Relaxed surfaces of Co3Al2O8 (R-3m)

Miller indices refer to the conventional cell with roughly a = 5.6 Å, c = 13.1 Å. A slab's termination, or an adsorbate's site, needn't be the most stable one. Unless it was free, the lattice is the bulk crystal's, which may come from another functional.

A (10-11) slab (6 Al, 9 Co and 24 O atoms, net moment 13 μB), relaxed in r2SCAN with the first 17 atoms held:
39
Lattice="5.488 0 0 -2.6439 4.8092 0 0 0 27.6305" pbc="T T F"
O 2.95 1.501 11.525
O -1.101 3.897 11.456
O 0.028 1.548 11.558
O 1.501 4.039 11.558
Al 1.466 2.379 12.151
Co 4.266 0.723 12.685
Al -1.065 3.876 13.219
O -1.101 2.215 13.812
O 0.373 4.707 13.812
O -2.549 4.753 13.846
O 1.501 2.358 13.914
Co 0.2 1.504 14.959
Co 1.622 3.909 14.959
O 4.387 0.651 16.004
O 1.501 0.794 16.106
O 0.306 3.065 16.073
O 2.872 3.111 16.106
O -1.191 2.513 6.83
O 0.068 4.642 6.83
Co -1.701 4.251 7.086
Al 2.837 1.568 7.517
O 0.976 1.234 7.585
Al 0.461 2.973 7.557
O 2.233 3.359 7.585
O 3.472 1.192 9.189
O -0.158 3.339 9.243
Co -1.264 2.397 10.367
Co 0.135 4.762 10.367
Al -1.17 3.938 16.716
Co 1.62 2.288 17.235
Al 4.408 0.639 17.777
O 0.354 1.483 18.35
O 2.939 1.508 18.326
O 1.715 3.784 18.35
O -1.062 3.874 18.49
Co 1.643 0.617 19.565
Co 3.095 3.072 19.565
O 2.334 1.865 20.626
O -1.959 4.404 20.645

A (01-15) slab (10 Al, 15 Co and 40 O atoms, net moment 19 μB), relaxed in r2SCAN:
65
Lattice="5.5872 0 0 2.7936 9.2059 0 0 0 25.6882" pbc="T T F"
O 2.977 3.217 6.9
Co 4.529 2.528 7.146
O 5.917 3.563 7.641
O 6.836 7.869 7.769
O 4.256 8.013 7.852
Co 5.645 9.092 8.07
O 4.368 1.093 8.219
Al 1.927 2.957 8.258
O 1.579 1.263 8.508
O 2.788 6.001 8.919
O 5.563 6.076 8.881
Al 5.488 4.391 9.175
Al 5.699 0.742 9.363
Co 4.175 7.16 9.391
Co 6.992 7.15 9.409
O 4.016 3.745 9.846
O 1.482 3.783 9.822
O 2.777 8.284 9.904
O 5.587 8.308 10.016
Co 2.788 5.043 10.488
O 5.586 1.721 10.87
O 4.122 6.2 11.04
O 7.021 6.201 11.033
O 2.793 1.672 11.07
Co 4.181 2.838 11.538
Co 1.398 2.832 11.559
Al 5.601 9.165 11.562
Al 5.573 5.776 11.947
O 5.579 4.011 11.98
O 2.786 4.021 12.146
O 4.144 8.705 12.492
O 7.041 8.706 12.502
Co 5.593 0.728 12.844
O 1.351 1.957 13.197
O 4.248 1.957 13.186
O 5.58 6.642 13.542
Al 2.779 4.886 13.742
O 2.785 6.651 13.708
Al 2.808 1.498 14.127
Co 4.192 7.83 14.129
Co 6.975 7.824 14.15
O 6.915 4.462 14.648
O 5.587 8.99 14.619
O 4.228 4.462 14.655
O 2.793 8.942 14.818
Co 5.582 5.62 15.2
O 2.793 2.355 15.672
O 5.571 2.378 15.784
O 6.809 6.918 15.843
O 4.276 6.88 15.866
Al 5.699 0.714 16.326
Co 1.381 3.503 16.297
Co 4.199 3.512 16.279
Al 2.694 6.272 16.513
O 2.769 4.587 16.807
O 5.582 4.662 16.769
O 1.579 0.193 17.18
Al 4.721 7.705 17.43
O 4.368 0.363 17.469
Co 2.852 1.57 17.618
O 1.463 2.65 17.836
O 4.042 2.793 17.919
O 3.123 7.099 18.048
Co 7.322 8.135 18.542
O 5.771 7.446 18.788

A (01-12) slab (6 Al, 9 Co and 24 O atoms, net moment 9 μB), relaxed in r2SCAN with the first 13 atoms held:
39
Lattice="5.488 0 0 0 5.5872 0 0 0 24.7663" pbc="T T F"
Al 4.31 2.794 10.925
Co 3.044 0 11.844
O 1.743 1.346 11.756
O 1.743 4.241 11.756
O 4.346 1.346 11.931
O 4.346 4.241 11.931
Al 1.779 2.794 12.763
O 0.228 0 13.818
O 3.15 0 13.761
Co 4.466 1.397 13.801
O 0.295 2.794 13.842
O 3.217 2.794 13.785
Co 4.466 4.19 13.801
O 4.759 1.248 7.546
O 4.759 4.34 7.546
Al 0.692 0 7.71
Co 0.354 2.794 7.791
O 1.695 1.454 7.957
O 1.695 4.133 7.957
Al 4.08 0 8.639
O 0.302 0 9.586
O 2.888 0 9.926
Co 1.61 1.42 9.881
O 0.324 2.794 9.905
O 2.897 2.794 9.899
Co 1.61 4.168 9.881
Al 1.669 0 14.81
O 4.623 1.429 15.695
O 4.623 4.158 15.695
O 1.715 1.47 15.765
Co 0.403 2.794 15.768
O 1.715 4.118 15.765
Al 4.602 0 16.805
O 0.559 2.794 17.616
O 3.104 0 17.746
Co 1.844 1.421 17.691
Co 1.844 4.166 17.691
O 0.592 0 17.82
O 2.796 2.794 18.279

A (11-23) slab (10 Al, 15 Co and 40 O atoms, net moment 15 μB), relaxed in r2SCAN with the first 26 atoms held:
65
Lattice="5.488 0 0 -2.6439 9.25 0 0 0 25.4932" pbc="T T F"
Co 4.266 3.751 10.557
O 2.95 2.468 11.111
O -1.101 7.027 11.09
O 0.028 2.492 11.163
O 1.501 7.101 11.249
Al -1.065 8.765 11.39
Co 4.266 1.219 11.739
Co 0.2 5.844 11.739
Al 1.466 2.924 12.088
O -1.101 4.588 12.229
O 0.373 9.197 12.315
O 1.501 4.662 12.388
O -2.549 9.221 12.367
Co 1.622 7.938 12.921
O 4.387 1.965 13.454
O 0.306 6.656 13.476
O 2.872 6.68 13.527
O 1.501 2.039 13.613
Al 4.423 3.702 13.754
Co 0.2 0.782 14.103
Co 1.622 5.407 14.103
Al -1.178 7.112 14.453
O 1.743 8.775 14.594
O 0.373 4.135 14.68
O 2.939 4.159 14.731
O -1.142 8.849 14.753
O -1.53 8.086 6.46
Co 3.026 6.655 6.919
O 1.867 5.199 7.297
O 2.624 0.789 7.657
O -1.064 5.191 7.651
Co -1.082 8.752 8.061
Al 3.012 4.147 8.234
Al 0.511 4.605 8.256
O 1.478 3.056 8.536
O 3.018 7.535 8.747
O 4.168 2.845 8.786
O 0.179 7.411 8.762
Co 0.132 1.669 9.225
Co 2.81 1.603 9.28
Co -1.19 6.281 9.404
Al 1.554 7.898 9.695
O 1.454 0.426 9.824
O 3.048 4.962 9.838
O 4.218 0.48 9.915
O 0.068 5.016 9.982
Co 1.641 2.855 15.24
O 0.343 1.63 15.821
O 1.778 6.177 15.817
O 2.824 1.572 15.919
O -1.114 6.221 15.976
Al 1.675 7.944 16.186
Co 1.563 0.337 16.463
Co 3.068 5.007 16.515
O 1.718 3.636 17.026
O 4.279 3.655 16.958
O 0.175 8.295 17.01
O -2.378 8.458 17.074
Al 0.22 2.584 17.5
Al 2.994 2.361 17.558
Co -1.092 7.053 17.711
O 1.54 1.38 18.026
O 3.201 5.799 18.072
O 4.391 2.122 18.581
O -0.798 7.388 19.261

A (0001) slab (6 Al, 9 Co and 24 O atoms, net moment 3 μB), relaxed in r2SCAN:
39
Lattice="5.5872 0 0 -2.7936 4.8387 0 0 0 26.0281" pbc="T T F"
O 0 1.715 7.397
O -1.308 3.981 7.397
O 1.308 3.981 7.397
O 2.794 1.613 7.584
Al 0 0 7.794
Co -1.382 2.428 8.422
Co 1.382 2.428 8.422
Co 0 4.821 8.422
O 1.322 0.763 9.388
O 4.265 0.763 9.388
O 2.794 3.312 9.388
O 0 3.226 9.544
Al 0 0 10.272
Al 0 3.226 11.392
O 0 0 12.025
O 2.794 0.053 11.982
O 1.442 2.393 11.982
O 4.145 2.393 11.982
Co 1.397 0.806 13.014
Co 4.19 0.806 13.014
Co 2.794 3.226 13.014
O 0 1.56 14.046
O 2.794 1.613 14.003
O -1.442 4.059 14.046
O 1.442 4.059 14.046
Al 0 3.226 14.636
Al 2.794 1.613 15.756
O 0 3.226 16.484
O 1.471 0.85 16.64
O 4.116 0.85 16.64
O 2.794 3.14 16.64
Co 0 1.63 17.606
Co -1.382 4.023 17.606
Co 1.382 4.023 17.606
Al 2.794 1.613 18.234
O 0 0 18.444
O -1.308 2.471 18.631
O 1.308 2.471 18.631
O 0 4.736 18.631

A (11-20) slab (8 Al, 12 Co and 32 O atoms, net moment 12 μB), relaxed in r2SCAN:
52
Lattice="5.488 0 0 -0.2003 7.8291 0 0 0 25.1945" pbc="T T F"
O 1.338 3.716 7.115
O 4.1 3.952 7.117
O 5.191 7.028 7.724
O 2.66 0.78 7.897
Co -0.065 3.673 8.231
Co 2.677 3.958 8.153
Al 0.993 0.454 8.26
Al 3.564 7.288 8.267
O 5.402 1.857 8.54
O 2.527 5.882 8.524
O 3.981 3.752 9.607
O 1.247 3.93 9.649
Co 3.961 1.796 9.752
Co 1.239 5.856 9.813
O 4.146 0.046 9.966
O 1.02 7.649 9.962
O 2.789 1.959 11.144
Al 3.883 4.754 11.139
Al 1.313 2.901 11.163
O 2.412 5.72 11.191
O 5.326 5.827 11.195
O 5.41 1.811 11.332
Co 5.26 7.753 11.262
O 4.135 0.006 12.59
Co 4.026 1.87 12.596
O 3.908 3.735 12.584
O 1.29 3.92 12.604
Co 1.182 5.784 12.599
O 1.064 7.649 12.61
Co 2.616 3.839 13.933
O 2.566 5.725 13.862
O 5.257 1.805 14.003
O 2.682 1.912 14
Al 3.957 6.815 14.031
Al 1.239 0.839 14.055
O -0.055 5.873 14.05
O 3.864 3.735 15.232
O 1.302 3.96 15.228
Co 4.083 1.941 15.382
Co 1.117 5.71 15.443
O 4.091 0.016 15.545
O 1.137 7.666 15.588
O 5.371 1.968 16.67
O 2.558 5.771 16.655
Al 0.92 3.374 16.927
Al 3.636 4.369 16.934
Co 0.033 0.043 17.041
Co 2.579 7.587 16.964
O 5.304 4.695 17.298
O 2.547 3.113 17.471
O 1.456 0.038 18.078
O 3.982 7.631 18.079

A (02-21) slab (10 Al, 15 Co and 40 O atoms, net moment 17 μB), relaxed in r2SCAN:
65
Lattice="5.5872 0 0 -2.7936 9.025 0 0 0 24.8281" pbc="T T F"
O 0 5.184 6.763
O 1.453 1.132 6.959
O 4.134 1.132 6.959
O 2.794 5.702 6.988
Co 2.794 0.176 7.533
Co -1.391 4.545 7.637
Co 1.391 4.545 7.637
Al 2.794 7.269 7.69
Al 0 1.531 7.88
O 2.794 3.397 8.12
O -1.308 7.964 8.227
O 1.308 7.964 8.227
O 0 3.306 8.3
O 0 0.699 9.455
O 2.794 0.794 9.517
O -1.348 5.27 9.461
O 1.348 5.27 9.461
Al 2.794 2.584 9.721
Co 0 4.1 10.046
Co -1.386 8.641 10.035
Co 1.386 8.641 10.035
Al 2.794 5.632 10.394
O 2.794 7.45 10.617
O 0 7.518 10.594
O 1.358 2.988 10.664
O 4.229 2.988 10.664
O 1.335 0.279 11.784
O 4.252 0.279 11.784
O 0 4.824 11.823
O 2.794 4.772 11.919
Al 0 6.629 12.127
Co 1.397 3.648 12.414
Co 4.19 3.648 12.414
Co 2.794 8.16 12.414
Al 2.794 0.666 12.701
O 0 2.524 12.909
O 2.794 2.471 13.005
O -1.459 7.016 13.044
O 1.459 7.016 13.044
O 1.435 4.308 14.164
O 4.152 4.308 14.164
O 0 8.803 14.234
O 2.794 8.871 14.211
Al 0 1.663 14.434
Co 2.794 3.195 14.782
Co -1.386 7.679 14.793
Co 1.386 7.679 14.793
Al 0 4.712 15.107
O 0 6.501 15.311
O 1.445 2.025 15.367
O 4.142 2.025 15.367
O 2.794 6.597 15.373
O 2.794 3.989 16.528
O -1.308 8.357 16.601
O 1.308 8.357 16.601
O 0 3.898 16.708
Al 2.794 5.765 16.948
Al 0 0.026 17.138
Co 1.403 2.75 17.191
Co 4.184 2.75 17.191
Co 0 7.12 17.295
O 0 1.593 17.84
O -1.341 6.164 17.869
O 1.341 6.164 17.869
O 2.794 2.111 18.065

A (11-20) slab (8 Al, 12 Co and 32 O atoms, net moment 12 μB), relaxed in r2SCAN:
52
Lattice="5.488 0 0 -0.2003 7.8291 0 0 0 25.2956" pbc="T T F"
O 5.457 0.048 7.255
O 2.93 0.06 7.402
Co 4.229 1.351 7.421
Al 1.41 0.765 8.241
O 0.046 2.096 8.423
O 2.841 2.182 8.415
Al 4.041 6.904 8.373
O 2.67 5.704 8.578
O -0.053 5.782 8.606
Co 2.792 3.969 8.725
Co 1.245 5.878 9.802
O 1.193 7.744 9.831
O 4.324 0.157 9.869
Co 4.23 2.03 9.863
O 4.215 3.888 9.86
O 1.317 3.997 9.853
Co 0.103 0.04 11.208
O 2.945 2.049 11.237
O 2.545 5.857 11.218
O 0.009 1.939 11.274
Al 1.478 3.014 11.292
Al 4.019 4.904 11.297
O -0.002 5.976 11.271
O 4.295 0.124 12.564
Co 1.328 5.914 12.638
O 1.212 7.792 12.558
Co 4.172 1.999 12.657
O 4.056 3.877 12.738
O 1.451 4.038 12.731
Al 1.375 0.989 13.999
O 2.842 2.061 14.025
O 2.653 5.853 14.022
Al 4.122 6.929 14.003
O 5.389 1.942 14.077
Co 2.747 3.954 14.088
O 0.101 5.964 14.059
O 4.161 0.082 15.442
O 1.48 4.072 15.427
Co 1.386 5.945 15.432
O 1.37 7.803 15.436
Co 4.089 1.964 15.493
O 4.037 3.83 15.464
Co 0.148 0.054 16.571
O 0.026 1.789 16.717
O 2.791 1.867 16.69
Al 1.397 2.989 16.922
O 2.69 6.01 16.872
O -0.004 6.097 16.88
Al 4.054 4.679 17.055
O 0.086 3.975 17.894
Co 1.384 5.266 17.875
O 2.613 3.963 18.041
